Relaxed surfaces of IGeTe2Sb (R-3m)

Miller indices refer to the conventional cell with roughly a = 4.2 Å, c = 62.6 Å. A slab's termination, or an adsorbate's site, needn't be the most stable one. Unless it was free, the lattice is the bulk crystal's, which may come from another functional.

A (0001) slab (2 Ge, 2 I, 2 Sb and 4 Te atoms), relaxed in r2SCAN+rVV10:
10
Lattice="4.2496 0 0 -2.1248 3.6803 0 0 0 31.6538" pbc="T T F"
I 0 0 7.108
Ge 0 2.454 8.881
Te 2.125 1.227 10.532
Sb 0 0 12.558
Te 0 2.454 14.255
Te 2.125 1.227 17.399
Sb 0 0 19.096
Te 0 2.454 21.122
Ge 2.125 1.227 22.773
I 0 0 24.546

A (0001) slab (2 Ge, 2 I, 2 Sb and 4 Te atoms), relaxed in r2SCAN+rVV10:
10
Lattice="4.2496 0 0 -2.1248 3.6803 0 0 0 31.9259" pbc="T T F"
Te 0 0 7.146
Sb 0 2.454 8.834
Te 2.125 1.227 10.866
Ge 0 0 12.511
I 0 2.454 14.291
I 2.125 1.227 17.635
Ge 0 0 19.415
Te 0 2.454 21.059
Sb 2.125 1.227 23.092
Te 0 0 24.779
